Relaxed crystal structures

LuSe (Fm-3m), relaxed in PBE:
{"group": "Fm-3m", "cell": {"a": 5.638}, "sites": [["Lu", "4a", 0, 0, 0], ["Se", "4b", 0.5, 0.5, 0.5]]}

Lu2C (R-3m), relaxed in PBE:
{"group": "R-3m", "cell": {"a": 3.501, "c": 17.565}, "sites": [["Lu", "6c", 0, 0, 0.2588], ["C", "3a", 0, 0, 0]]}

Lu4ON3 (Pm-3m), relaxed in PBE:
{"group": "Pm-3m", "cell": {"a": 4.74}, "sites": [["Lu", "1b", 0.5, 0.5, 0.5], ["Lu", "3d", 0.5, 0, 0], ["N", "3c", 0, 0.5, 0.5], ["O", "1a", 0, 0, 0]]}

Lu2Y2ON3 (P4/mmm), relaxed in PBE:
{"group": "P4/mmm", "cell": {"a": 4.8, "c": 4.826}, "sites": [["Lu", "1d", 0.5, 0.5, 0.5], ["Lu", "1b", 0, 0, 0.5], ["Y", "2f", 0, 0.5, 0], ["N", "2e", 0, 0.5, 0.5], ["N", "1c", 0.5, 0.5, 0], ["O", "1a", 0, 0, 0]]}

CaLu3O2N2 (R-3m), relaxed in PBE:
{"group": "R-3m", "cell": {"a": 3.361, "c": 33.066}, "sites": [["Ca", "3a", 0, 0, 0], ["Lu", "3b", 0, 0, 0.5], ["Lu", "6c", 0, 0, 0.2468], ["N", "6c", 0, 0, 0.1235], ["O", "6c", 0, 0, 0.3758]]}

CaLu3O2N2 (P4/mmm), relaxed in PBE:
{"group": "P4/mmm", "cell": {"a": 4.742, "c": 4.774}, "sites": [["Ca", "1a", 0, 0, 0], ["Lu", "1c", 0.5, 0.5, 0], ["Lu", "2e", 0, 0.5, 0.5], ["O", "2f", 0, 0.5, 0], ["N", "1b", 0, 0, 0.5], ["N", "1d", 0.5, 0.5, 0.5]]}

Lu3HfN4 (Pm-3m), relaxed in PBE:
{"group": "Pm-3m", "cell": {"a": 4.69}, "sites": [["Hf", "1a", 0, 0, 0], ["Lu", "3c", 0, 0.5, 0.5], ["N", "3d", 0.5, 0, 0], ["N", "1b", 0.5, 0.5, 0.5]]}

LuC2 (I4/mmm), relaxed in PBE:
{"group": "I4/mmm", "cell": {"a": 3.571, "c": 6.044}, "sites": [["Lu", "2a", 0, 0, 0], ["C", "4e", 0, 0, 0.3919]]}

CeLu3N4 (Pm-3m), relaxed in PBE:
{"group": "Pm-3m", "cell": {"a": 4.838}, "sites": [["Ce", "1a", 0, 0, 0], ["Lu", "3c", 0, 0.5, 0.5], ["N", "3d", 0.5, 0, 0], ["N", "1b", 0.5, 0.5, 0.5]]}

Lu2YON2 (Immm), relaxed in PBE:
{"group": "Immm", "cell": {"a": 3.389, "b": 10.192, "c": 4.76}, "sites": [["Y", "2a", 0, 0, 0], ["Lu", "4g", 0, 0.3265, 0], ["O", "2c", 0.5, 0.5, 0], ["N", "4h", 0, 0.3287, 0.5]]}

Lu4YON4 (I4/m), relaxed in PBE:
{"group": "I4/m", "cell": {"a": 7.561, "c": 4.758}, "sites": [["Y", "2a", 0, 0, 0], ["O", "2b", 0, 0, 0.5], ["Lu", "8h", 0.3963, 0.1933, 0], ["N", "8h", 0.3992, 0.1982, 0.5]]}
